Relaxed structures: I4/mmm Sr2ZnN2(001) on Fm-3m CaS(100)

1 cell of Sr2ZnN2(001) on 1 of CaS(100), with [100] along [011]; the film is strained by +4.6% and +4.6% in the plane and −1.6% along its normal. The learned potential PET-MAD placed the film on the substrate, for up to three pairs of terminations. DFT then relaxed up to 6 Å on each side of the interface, with the rest of the substrate held and the rest of the film rigid, and the same atoms of each slab alone.

The interface (7 Ca, 8 N, 7 S, 8 Sr and 4 Zn atoms), relaxed in r2SCAN+rVV10:
34
Lattice="4.0193 0 0 0 4.0193 0 0 0 56" pbc="T T F"
S 2.013 2.008 6.78
Ca 0.003 4.017 6.861
Ca 2.012 2.009 9.62
S 0.001 4.019 9.655
Ca 0 0 12.477
S 2.01 2.01 12.477
S 0 0 15.319
Ca 2.01 2.01 15.319
Ca 0 0 18.162
S 2.01 2.01 18.162
S 0.002 0.003 21.022
Ca 2.012 2.013 20.97
S 2.014 2.016 23.752
Ca 0.005 0.007 23.962
N 0.004 0.007 26.524
Sr 2.02 2.019 26.516
Zn 0.015 0.014 28.343
N 0.025 0.022 30.163
Sr 2.033 2.027 30.347
Sr 0.024 0.019 32.632
N 2.034 2.03 32.805
Zn 2.035 2.029 34.629
N 2.035 2.03 36.452
Sr 0.025 0.019 36.625
Sr 2.034 2.029 38.921
N 0.025 0.02 39.093
Zn 0.025 0.019 40.917
N 0.025 0.02 42.741
Sr 2.034 2.028 42.914
Sr 0.023 0.019 45.2
N 2.037 2.03 45.369
Zn 2.039 2.031 47.191
N 2.039 2.032 49.012
Sr 0.032 0.022 49.245

The strained slab of I4/mmm Sr2ZnN2(001) alone (8 N, 8 Sr and 4 Zn atoms), relaxed in r2SCAN+rVV10:
20
Lattice="4.0193 0 0 0 4.0193 0 0 0 36" pbc="T T F"
Sr 1.999 2.058 6.572
N 3.807 0.074 6.761
Zn 3.98 0.043 8.575
N 0.066 0.02 10.391
Sr 2.029 2.037 10.569
Sr 0.033 0.023 12.857
N 2.043 2.034 13.03
Zn 2.044 2.033 14.854
N 2.044 2.034 16.677
Sr 0.034 0.023 16.85
Sr 2.043 2.033 19.146
N 0.034 0.024 19.318
Zn 0.034 0.023 21.142
N 0.034 0.024 22.966
Sr 2.043 2.032 23.139
Sr 0.032 0.023 25.425
N 2.046 2.034 25.594
Zn 2.048 2.036 27.416
N 2.048 2.036 29.237
Sr 0.041 0.027 29.47
